Relaxed structures: Fm-3m AgBr(100) on Pm-3m SrZrO3(100)

1 cell of AgBr(100) on 1 of SrZrO3(100), with [01-1] along [010]; the film is strained by +2.0% and +2.0% in the plane and −1.6% along its normal. The learned potential PET-MAD placed the film on the substrate, for up to three pairs of terminations. DFT then relaxed up to 6 Å on each side of the interface, with the rest of the substrate held and the rest of the film rigid, and the same atoms of each slab alone.

The interface (8 Ag, 8 Br, 15 O, 5 Sr and 5 Zr atoms), relaxed in r2SCAN+rVV10:
41
Lattice="4.1398 0 0 0 4.1398 0 0 0 56" pbc="T T F"
O 0.002 2.064 7.533
Zr 2.068 2.065 7.519
O 2.075 4.136 7.532
Sr 4.132 4.134 9.353
O 2.075 2.068 9.473
O 0.004 2.07 11.559
Zr 2.071 2.069 11.565
O 2.084 4.139 11.562
Sr 0 0 13.61
O 2.07 2.07 13.61
O 2.07 0 15.68
O 0 2.07 15.68
Zr 2.07 2.07 15.68
Sr 0 0 17.75
O 2.07 2.07 17.75
O 2.07 0 19.82
O 0 2.07 19.82
Zr 2.07 2.07 19.82
Sr 4.064 4.132 21.843
O 2.132 2.073 21.883
O 0.001 2.06 23.922
O 2.073 4.133 23.93
Zr 2.042 2.059 23.98
Sr 4.016 4.113 25.748
O 2.208 2.082 26.019
Ag 2.114 2.056 28.341
Br 0.086 4.132 28.715
Br 2.123 2.035 31.358
Ag 0.043 4.095 31.49
Ag 2.115 2.042 34.235
Br 0.045 4.111 34.235
Br 2.115 2.042 37.058
Ag 0.045 4.111 37.058
Ag 2.115 2.042 39.881
Br 0.045 4.111 39.881
Br 2.115 2.042 42.704
Ag 0.045 4.111 42.704
Br 0.052 4.123 45.474
Ag 2.127 2.054 45.648
Ag 0.048 4.124 48.224
Br 2.113 2.054 48.471

The strained slab of Fm-3m AgBr(100) alone (8 Ag and 8 Br atoms), relaxed in r2SCAN+rVV10:
16
Lattice="4.1398 0 0 0 4.1398 0 0 0 33.6" pbc="T T F"
Br 4.119 0.567 6.819
Ag 2.036 2.885 7.202
Ag 0.027 4.09 9.61
Br 2.094 2.035 9.801
Br 0.029 0.006 12.565
Ag 2.099 2.076 12.565
Ag 0.029 0.006 15.388
Br 2.099 2.076 15.388
Br 0.029 0.006 18.211
Ag 2.099 2.076 18.211
Ag 0.029 0.006 21.034
Br 2.099 2.076 21.034
Br 0.036 0.018 23.805
Ag 2.111 2.088 23.978
Ag 0.032 0.019 26.554
Br 2.097 2.089 26.801

The interface (8 Ag, 8 Br, 15 O, 5 Sr and 5 Zr atoms), relaxed in r2SCAN+rVV10:
41
Lattice="4.1398 0 0 0 4.1398 0 0 0 56" pbc="T T F"
O 2.052 2.053 7.446
Sr 0.012 0.011 7.756
Zr 2.069 2.069 9.471
O 4.137 2.063 9.528
O 2.067 4.137 9.527
O 2.069 2.069 11.603
Sr 0 4.137 11.663
O 2.07 0 13.658
O 0 2.07 13.658
Zr 2.07 2.07 13.658
Sr 0 0 15.728
O 2.07 2.07 15.728
O 2.07 0 17.798
O 0 2.07 17.798
Zr 2.07 2.07 17.798
Sr 0 0 19.868
O 2.07 2.07 19.868
O 2.087 0 21.929
O 0.007 2.07 21.926
Zr 2.073 2.07 21.924
O 2.082 2.07 24.006
Sr 4.129 0.001 24.058
O 2.053 0.001 25.959
Zr 2.067 2.07 26.003
O 4.139 2.072 25.953
Ag 0.046 4.135 28.078
Br 2.138 2.077 28.816
Br 0.026 4.137 31.47
Ag 1.991 2.045 31.622
Ag 0.245 0.042 34.346
Br 2.315 2.112 34.346
Br 0.245 0.042 37.169
Ag 2.315 2.112 37.169
Ag 0.245 0.042 39.992
Br 2.315 2.112 39.992
Br 0.245 0.042 42.815
Ag 2.315 2.112 42.815
Br 2.321 2.124 45.585
Ag 0.256 0.055 45.759
Ag 2.317 2.125 48.335
Br 0.242 0.055 48.582
